Relaxed structures from a DFT study of interstitial Co at the Frank partial of interstitial type in Si (Fd-3m)

They can include metastable forms and reference structures, such as a clean host or a free molecule. Learned potentials proposed many of the starting structures, and made any amorphous part.

The defect in the dipole's cell (CoSi624, net moment 1 μB), relaxed in r2SCAN:
625
Lattice="20.0514 -20.3168 -0.0005 20.2121 20.3168 -0.0013 0 0 15.3992" pbc="T T T"
Si 25.355 -12.42 0.016
Si 25.367 -10.082 0.046
Si 18.645 -9.768 0.023
Si 14.141 -9.127 0.016
Si 20.891 -9.037 0.036
Si 14.149 -6.744 0.049
Si 30.122 4.381 0.015
Si 18.805 9.017 0.035
Si 25.592 9.194 0.01
Si 21.053 9.77 0.019
Si 14.323 10.049 0.047
Si 14.325 12.396 0.01
Si 27.654 -9.567 0.082
Si 27.645 -7.196 0.085
Si 20.908 -6.691 0.069
Si 29.911 -6.627 0.078
Si 23.182 -6.035 0.078
Si 16.385 -5.886 0.067
Si 29.902 -4.252 0.086
Si 23.205 -3.672 0.106
Si 16.399 -3.51 0.114
Si 25.485 -3.041 0.116
Si 11.806 -2.805 0.123
Si 18.681 -2.738 0.117
Si 21.078 2.744 0.12
Si 28.117 3.121 0.15
Si 23.364 3.52 0.115
Si 16.473 3.598 0.131
Si 23.359 5.907 0.066
Si 16.511 5.974 0.091
Si 9.785 6.543 0.121
Si 18.79 6.665 0.073
Si 25.588 6.799 0.051
Si 12.05 7.124 0.106
Si 12.043 9.504 0.082
Si 25.482 -0.63 0.235
Si 18.744 -0.367 0.182
Si 21.029 0.371 0.179
Si 14.183 2.888 0.16
Si 9.764 4.15 0.172
Si 14.19 0.47 0.275
Si 27.814 -0.766 0.431
Si 11.924 -0.295 0.428
Si 29.298 1.114 0.737
Si 8.286 -1.333 1.475
Si 5.996 -1.134 1.603
Si 33.503 1.175 1.613
Si 33.555 -1.081 1.726
Si 5.94 1.126 1.659
Si 3.827 1.949 1.748
Si 22.055 18.35 1.742
Si 19.709 -19.149 1.764
Si 6.378 -4.752 1.849
Si 8.5 -3.624 1.848
Si 35.699 -1.912 1.764
Si 37.772 1.98 1.75
Si 22.113 16.009 1.841
Si 19.904 19.158 1.764
Si 24.116 -16.071 1.876
Si 17.555 -15.995 1.857
Si 19.751 -15.209 1.868
Si 26.445 -13.269 1.94
Si 13.118 -13.117 1.906
Si 19.753 -12.879 1.907
Si 15.297 -12.185 1.913
Si 21.988 -12.159 1.922
Si 15.293 -9.836 1.942
Si 10.818 -9.539 1.911
Si 10.859 -7.166 1.901
Si 33.294 -4.725 1.876
Si 35.583 -4.228 1.862
Si 31.251 1.612 1.93
Si 6.363 4.726 1.9
Si 33.383 4.891 1.902
Si 28.857 7.271 1.923
Si 22.206 9.03 1.946
Si 28.889 9.641 1.914
Si 24.43 9.899 1.931
Si 17.698 12.153 1.914
Si 24.43 12.256 1.893
Si 19.932 12.884 1.898
Si 26.61 13.241 1.877
Si 13.233 13.26 1.93
Si 19.918 15.217 1.857
Si 28.744 -10.468 2.014
Si 22.01 -9.826 1.958
Si 24.286 -9.21 1.974
Si 17.52 -9.002 1.954
Si 30.989 -7.52 2.006
Si 24.308 -6.851 2.001
Si 17.533 -6.643 1.99
Si 26.592 -6.256 2.015
Si 12.987 -6.014 1.979
Si 19.796 -5.881 2
Si 26.646 -3.864 2.029
Si 12.976 -3.582 2.039
Si 19.834 -3.517 2.037
Si 28.886 -3.08 1.956
Si 22.127 -2.8 2.044
Si 15.242 -2.732 2.046
Si 24.554 2.736 2.025
Si 19.917 3.524 2.039
Si 31.246 3.906 2.011
Si 19.938 5.889 2
Si 26.742 6.085 1.991
Si 13.119 6.194 2.035
Si 22.202 6.665 1.985
Si 15.399 6.819 2.011
Si 8.699 7.473 2.032
Si 15.414 9.184 1.974
Si 17.688 9.816 1.955
Si 10.957 10.42 2.01
Si 22.194 -0.419 2.102
Si 24.49 0.324 2.148
Si 17.599 0.419 2.113
Si 17.624 2.795 2.058
Si 10.802 3.146 2.131
Si 26.807 3.656 2.062
Si 13.084 3.789 2.075
Si 15.326 -0.339 2.171
Co 29.006 -0.743 2.343
Si 10.878 0.712 2.429
Si 8.819 -0.066 3.338
Si 5.012 -1.92 3.55
Si 34.581 1.956 3.542
Si 30.722 0.134 3.638
Si 7.141 1.593 3.579
Si 20.732 -18.347 3.69
Si 32.425 -1.557 3.694
Si 2.853 -1.159 3.655
Si 36.776 -1.136 3.667
Si 2.82 1.152 3.671
Si 36.743 1.18 3.655
Si 18.871 18.358 3.683
Si 20.827 -16.006 3.787
Si 23.046 -15.273 3.803
Si 16.486 -15.218 3.799
Si 23.08 -12.961 3.843
Si 16.444 -12.894 3.831
Si 18.655 -12.094 3.839
Si 11.964 -10.185 3.843
Si 7.57 -7.67 3.812
Si 9.709 -6.516 3.816
Si 5.17 -4.207 3.764
Si 9.726 -4.13 3.798
Si 32.214 -3.864 3.803
Si 7.449 3.873 3.821
Si 34.534 4.249 3.806
Si 32.141 7.778 3.834
Si 27.742 10.287 3.84
Si 21.048 12.111 3.826
Si 23.259 12.926 3.814
Si 16.603 12.962 3.831
Si 23.214 15.247 3.771
Si 16.617 15.279 3.785
Si 18.834 16.014 3.774
Si 25.361 -12.409 3.866
Si 25.378 -10.068 3.897
Si 18.661 -9.753 3.874
Si 27.664 -9.546 3.935
Si 14.13 -9.137 3.87
Si 20.91 -9.011 3.886
Si 27.657 -7.168 3.941
Si 14.144 -6.75 3.902
Si 20.941 -6.659 3.919
Si 29.906 -6.546 3.925
Si 23.222 -5.977 3.928
Si 16.382 -5.889 3.918
Si 29.894 -4.128 3.91
Si 23.375 3.519 3.945
Si 29.961 4.324 3.901
Si 23.358 5.907 3.911
Si 16.512 5.974 3.939
Si 18.791 6.664 3.92
Si 29.984 6.678 3.874
Si 25.58 6.816 3.907
Si 18.806 9.017 3.882
Si 25.587 9.206 3.866
Si 12.043 9.507 3.931
Si 21.054 9.769 3.866
Si 14.323 10.051 3.894
Si 14.326 12.397 3.853
Si 23.287 -3.597 3.957
Si 16.399 -3.511 3.964
Si 25.587 -2.905 3.955
Si 11.805 -2.804 3.973
Si 18.681 -2.737 3.965
Si 25.743 -0.485 4.029
Si 18.75 -0.367 4.026
Si 21.038 0.37 4.014
Si 21.085 2.744 3.96
Si 14.184 2.886 4.007
Si 27.976 2.878 4.002
Si 16.474 3.598 3.979
Si 9.765 4.15 4.022
Si 9.785 6.543 3.972
Si 12.05 7.126 3.956
Si 14.189 0.469 4.122
Si 28.107 0.34 4.152
Si 11.922 -0.295 4.277
Si 8.281 -1.331 5.327
Si 5.991 -1.133 5.453
Si 5.935 1.126 5.509
Si 33.687 1.171 5.495
Si 31.411 1.416 5.491
Si 19.709 -19.148 5.606
Si 35.811 -1.944 5.608
Si 33.708 -1.093 5.57
Si 3.822 1.95 5.597
Si 37.773 1.982 5.591
Si 22.049 18.351 5.586
Si 19.896 19.157 5.605
Si 24.117 -16.07 5.725
Si 17.57 -15.992 5.713
Si 19.763 -15.205 5.721
Si 13.098 -13.172 5.748
Si 6.375 -4.749 5.701
Si 33.307 -4.733 5.727
Si 35.603 -4.246 5.712
Si 8.498 -3.622 5.699
Si 6.363 4.727 5.749
Si 33.329 4.822 5.732
Si 24.427 12.259 5.746
Si 19.933 12.883 5.746
Si 26.607 13.245 5.731
Si 19.919 15.215 5.702
Si 22.112 16.01 5.688
Si 26.447 -13.266 5.789
Si 19.762 -12.873 5.758
Si 15.28 -12.21 5.759
Si 21.996 -12.15 5.771
Si 15.286 -9.855 5.789
Si 22.02 -9.815 5.807
Si 10.813 -9.536 5.766
Si 24.296 -9.193 5.823
Si 17.515 -9.008 5.802
Si 30.993 -7.498 5.838
Si 10.858 -7.164 5.754
Si 17.534 -6.647 5.837
Si 12.984 -6.014 5.83
Si 19.799 -5.879 5.846
Si 31.206 3.722 5.759
Si 19.937 5.888 5.848
Si 26.735 6.077 5.838
Si 22.2 6.663 5.832
Si 28.83 7.291 5.795
Si 22.204 9.029 5.795
Si 15.416 9.183 5.821
Si 28.881 9.656 5.778
Si 17.69 9.815 5.802
Si 24.426 9.902 5.786
Si 17.699 12.153 5.759
Si 13.243 13.256 5.777
Si 28.747 -10.463 5.862
Si 24.321 -6.828 5.851
Si 26.601 -6.214 5.865
Si 26.648 -3.803 5.888
Si 12.975 -3.582 5.889
Si 19.841 -3.515 5.88
Si 28.917 -3.135 5.914
Si 22.137 -2.79 5.883
Si 15.241 -2.732 5.895
Si 22.219 -0.414 5.922
Si 24.525 0.337 5.935
Si 24.523 2.743 5.884
Si 17.626 2.795 5.904
Si 19.919 3.523 5.882
Si 26.764 3.637 5.896
Si 13.086 3.786 5.923
Si 13.122 6.189 5.881
Si 15.401 6.818 5.86
Si 8.701 7.476 5.881
Si 10.957 10.434 5.85
Si 15.325 -0.339 6.017
Si 17.597 0.419 5.955
Si 10.802 3.144 5.981
Si 28.84 -0.686 6.269
Si 10.877 0.711 6.279
Si 8.816 -0.065 7.188
Si 30.852 0.08 7.281
Si 5.003 -1.917 7.401
Si 7.136 1.592 7.429
Si 34.658 1.957 7.44
Si 20.725 -18.348 7.541
Si 32.529 -1.577 7.498
Si 2.842 -1.159 7.506
Si 36.812 -1.142 7.535
Si 2.813 1.152 7.52
Si 36.801 1.173 7.525
Si 18.899 18.353 7.544
Si 20.833 -16.007 7.639
Si 16.477 -15.217 7.641
Si 5.166 -4.203 7.615
Si 9.724 -4.129 7.648
Si 34.523 4.248 7.642
Si 16.629 15.269 7.639
Si 23.211 15.25 7.622
Si 18.844 16.009 7.625
Si 23.05 -15.273 7.654
Si 23.082 -12.96 7.692
Si 16.442 -12.896 7.677
Si 25.362 -12.408 7.714
Si 18.654 -12.096 7.686
Si 11.962 -10.206 7.687
Si 25.379 -10.065 7.744
Si 18.659 -9.756 7.722
Si 14.125 -9.149 7.716
Si 20.907 -9.014 7.734
Si 7.565 -7.666 7.667
Si 14.142 -6.758 7.749
Si 9.706 -6.515 7.667
Si 32.246 -3.873 7.656
Si 7.447 3.872 7.67
Si 29.972 4.211 7.693
Si 29.993 6.6 7.688
Si 32.131 7.749 7.672
Si 18.806 9.016 7.732
Si 25.584 9.197 7.717
Si 21.053 9.767 7.718
Si 14.327 10.045 7.742
Si 27.733 10.293 7.698
Si 21.046 12.11 7.676
Si 14.333 12.391 7.702
Si 23.255 12.929 7.665
Si 16.61 12.954 7.682
Si 27.664 -9.542 7.781
Si 27.661 -7.161 7.784
Si 20.933 -6.663 7.767
Si 29.922 -6.575 7.781
Si 23.212 -5.981 7.777
Si 16.38 -5.893 7.765
Si 29.936 -4.174 7.8
Si 23.261 -3.604 7.809
Si 16.398 -3.514 7.809
Si 25.547 -2.899 7.822
Si 11.805 -2.804 7.824
Si 18.68 -2.739 7.808
Si 21.036 0.37 7.842
Si 21.071 2.744 7.813
Si 27.916 2.841 7.834
Si 23.351 3.52 7.804
Si 16.478 3.597 7.829
Si 23.35 5.906 7.764
Si 16.513 5.973 7.788
Si 9.786 6.54 7.819
Si 18.793 6.663 7.771
Si 25.575 6.801 7.759
Si 12.052 7.119 7.797
Si 12.047 9.497 7.765
Si 25.549 -0.473 7.939
Si 18.75 -0.368 7.862
Si 14.187 2.887 7.857
Si 9.764 4.147 7.87
Si 14.191 0.469 7.971
Si 11.924 -0.295 8.126
Si 27.796 0.31 8.111
Si 8.277 -1.33 9.175
Si 31.381 1.379 9.212
Si 5.986 -1.133 9.304
Si 33.665 1.158 9.335
Si 33.717 -1.105 9.428
Si 5.931 1.127 9.36
Si 3.815 1.947 9.449
Si 22.053 18.351 9.447
Si 19.723 -19.151 9.473
Si 8.496 -3.62 9.549
Si 35.821 -1.947 9.466
Si 37.791 1.98 9.467
Si 22.114 16.011 9.542
Si 19.901 19.155 9.473
Si 24.115 -16.074 9.576
Si 17.565 -15.994 9.557
Si 19.759 -15.208 9.567
Si 26.444 -13.271 9.637
Si 13.091 -13.186 9.59
Si 19.758 -12.877 9.605
Si 15.273 -12.219 9.603
Si 21.993 -12.156 9.62
Si 15.28 -9.863 9.636
Si 10.813 -9.549 9.608
Si 17.509 -9.016 9.649
Si 10.858 -7.173 9.598
Si 6.372 -4.744 9.553
Si 33.327 -4.744 9.579
Si 35.617 -4.252 9.563
Si 31.201 3.678 9.582
Si 6.361 4.723 9.598
Si 33.318 4.805 9.571
Si 28.845 7.243 9.619
Si 22.203 9.027 9.649
Si 28.889 9.622 9.611
Si 24.424 9.902 9.635
Si 17.7 12.15 9.613
Si 24.424 12.26 9.596
Si 19.933 12.882 9.598
Si 13.252 13.244 9.627
Si 26.602 13.251 9.582
Si 19.921 15.214 9.557
Si 28.745 -10.473 9.705
Si 22.014 -9.822 9.655
Si 24.289 -9.203 9.67
Si 31.011 -7.554 9.67
Si 24.31 -6.841 9.697
Si 17.525 -6.655 9.685
Si 26.591 -6.235 9.711
Si 12.985 -6.019 9.677
Si 19.787 -5.888 9.694
Si 26.627 -3.828 9.731
Si 12.976 -3.585 9.736
Si 19.821 -3.525 9.73
Si 22.108 -2.802 9.735
Si 15.242 -2.733 9.742
Si 24.494 2.737 9.745
Si 19.921 3.521 9.742
Si 19.937 5.887 9.702
Si 26.735 6.054 9.687
Si 13.121 6.192 9.73
Si 22.201 6.66 9.69
Si 15.401 6.816 9.71
Si 8.699 7.469 9.727
Si 15.416 9.18 9.671
Si 17.69 9.813 9.654
Si 10.965 10.396 9.689
Si 28.904 -3.187 9.759
Si 22.13 -0.424 9.791
Si 24.384 0.336 9.822
Si 17.605 0.418 9.803
Si 17.627 2.794 9.758
Si 10.803 3.144 9.83
Si 26.751 3.605 9.753
Si 13.085 3.787 9.772
Si 15.33 -0.34 9.865
Si 28.813 -0.737 10.084
Si 10.879 0.711 10.127
Si 8.818 -0.065 11.035
Si 30.828 0.097 11.04
Si 5.005 -1.916 11.255
Si 32.483 -1.584 11.329
Si 7.139 1.593 11.277
Si 34.616 1.948 11.292
Si 20.726 -18.351 11.407
Si 2.845 -1.159 11.365
Si 36.794 -1.144 11.402
Si 2.816 1.152 11.38
Si 36.769 1.171 11.379
Si 18.885 18.354 11.408
Si 20.823 -16.01 11.49
Si 23.042 -15.279 11.503
Si 16.475 -15.223 11.486
Si 23.074 -12.969 11.542
Si 16.437 -12.901 11.522
Si 18.648 -12.103 11.533
Si 11.962 -10.207 11.532
Si 9.708 -6.517 11.511
Si 5.166 -4.202 11.468
Si 9.726 -4.131 11.495
Si 32.238 -3.89 11.494
Si 7.448 3.873 11.52
Si 29.982 4.187 11.53
Si 34.521 4.243 11.482
Si 30.001 6.584 11.527
Si 32.133 7.747 11.514
Si 27.742 10.281 11.532
Si 21.046 12.111 11.529
Si 27.782 12.642 11.506
Si 23.255 12.928 11.517
Si 16.609 12.954 11.537
Si 23.211 15.249 11.475
Si 16.63 15.269 11.496
Si 18.844 16.01 11.479
Si 25.355 -12.422 11.562
Si 25.368 -10.084 11.591
Si 18.651 -9.763 11.569
Si 27.654 -9.569 11.626
Si 14.125 -9.15 11.563
Si 20.898 -9.026 11.582
Si 27.647 -7.197 11.625
Si 14.141 -6.76 11.597
Si 20.918 -6.677 11.615
Si 29.926 -6.669 11.597
Si 23.195 -6.005 11.625
Si 16.377 -5.895 11.614
Si 29.946 -4.31 11.579
Si 23.357 5.904 11.623
Si 16.511 5.973 11.64
Si 18.791 6.664 11.623
Si 25.583 6.803 11.605
Si 18.804 9.017 11.585
Si 25.588 9.197 11.561
Si 12.046 9.497 11.624
Si 21.052 9.769 11.569
Si 14.327 10.042 11.594
Si 14.334 12.387 11.556
Si 23.233 -3.63 11.655
Si 16.392 -3.516 11.661
Si 25.516 -2.95 11.666
Si 11.807 -2.804 11.672
Si 18.672 -2.742 11.662
Si 18.733 -0.37 11.729
Si 21.011 0.368 11.723
Si 21.077 2.743 11.677
Si 27.926 2.796 11.682
Si 14.185 2.888 11.708
Si 23.367 3.517 11.68
Si 16.475 3.597 11.68
Si 9.764 4.147 11.72
Si 9.785 6.541 11.669
Si 12.052 7.119 11.652
Si 25.477 -0.526 11.759
Si 14.194 0.47 11.82
Si 27.705 0.217 11.905
Si 11.927 -0.295 11.974
Si 8.285 -1.332 13.024
Si 31.316 1.384 13.016
Si 5.996 -1.133 13.154
Si 5.941 1.127 13.211
Si 33.603 1.155 13.182
Si 19.699 -19.15 13.328
Si 35.764 -1.938 13.325
Si 33.641 -1.107 13.288
Si 3.827 1.948 13.3
Si 37.758 1.976 13.323
Si 22.047 18.352 13.302
Si 19.892 19.156 13.331
Si 24.115 -16.072 13.426
Si 17.55 -15.998 13.41
Si 19.746 -15.216 13.419
Si 13.095 -13.176 13.434
Si 10.858 -7.168 13.445
Si 6.377 -4.751 13.399
Si 33.313 -4.745 13.426
Si 35.603 -4.247 13.414
Si 8.499 -3.623 13.397
Si 31.213 3.692 13.437
Si 6.361 4.724 13.449
Si 33.326 4.813 13.409
Si 24.428 12.257 13.444
Si 26.609 13.242 13.427
Si 19.919 15.216 13.411
Si 22.112 16.011 13.394
Si 26.443 -13.27 13.488
Si 19.746 -12.887 13.456
Si 15.277 -12.216 13.45
Si 21.98 -12.172 13.47
Si 15.281 -9.859 13.484
Si 21.995 -9.843 13.505
Si 10.817 -9.542 13.454
Si 24.268 -9.238 13.519
Si 17.509 -9.016 13.498
Si 31 -7.542 13.541
Si 24.275 -6.888 13.544
Si 17.525 -6.655 13.535
Si 12.986 -6.016 13.526
Si 19.786 -5.892 13.545
Si 28.872 -3.447 13.498
Si 26.752 6.065 13.529
Si 22.2 6.665 13.539
Si 28.864 7.254 13.46
Si 22.204 9.03 13.498
Si 15.414 9.182 13.525
Si 28.892 9.629 13.453
Si 17.688 9.816 13.507
Si 24.428 9.899 13.483
Si 17.698 12.154 13.468
Si 19.931 12.884 13.451
Si 13.243 13.244 13.476
Si 28.743 -10.473 13.559
Si 26.551 -6.31 13.555
Si 26.573 -3.933 13.563
Si 12.976 -3.583 13.587
Si 19.818 -3.527 13.581
Si 22.105 -2.81 13.587
Si 15.241 -2.732 13.595
Si 24.544 2.724 13.617
Si 17.622 2.795 13.609
Si 19.915 3.524 13.593
Si 26.813 3.623 13.599
Si 13.085 3.788 13.624
Si 19.937 5.889 13.552
Si 13.12 6.193 13.584
Si 15.4 6.818 13.562
Si 8.698 7.469 13.578
Si 10.961 10.405 13.551
Si 28.708 -1.115 13.677
Si 22.152 -0.428 13.656
Si 15.324 -0.339 13.721
Si 24.43 0.308 13.687
Si 17.596 0.419 13.665
Si 10.803 3.145 13.681
Si 10.882 0.712 13.977
Si 30.573 -0.119 14.593
Si 8.822 -0.067 14.886
Si 5.014 -1.92 15.101
Si 7.145 1.593 15.129
Si 34.554 1.957 15.137
Si 20.732 -18.349 15.246
Si 32.375 -1.577 15.185
Si 2.855 -1.159 15.209
Si 2.821 1.152 15.224
Si 36.72 1.176 15.234
Si 20.824 -16.009 15.338
Si 16.46 -15.224 15.34
Si 5.17 -4.206 15.315
Si 9.727 -4.133 15.345
Si 32.205 -3.892 15.333
Si 36.76 -1.139 15.252
Si 34.498 4.253 15.34
Si 23.214 15.248 15.323
Si 16.618 15.28 15.348
Si 18.834 16.014 15.329
Si 18.86 18.359 15.258
Si 23.043 -15.278 15.354
Si 23.074 -12.967 15.393
Si 16.429 -12.901 15.376
Si 18.642 -12.107 15.385
Si 11.981 -10.163 15.383
Si 9.71 -6.52 15.362
Si 7.449 3.874 15.371
Si 30.062 6.714 15.386
Si 32.184 7.811 15.369
Si 27.746 10.277 15.381
Si 21.048 12.112 15.378
Si 27.784 12.639 15.355
Si 23.258 12.927 15.364
Si 16.602 12.962 15.389
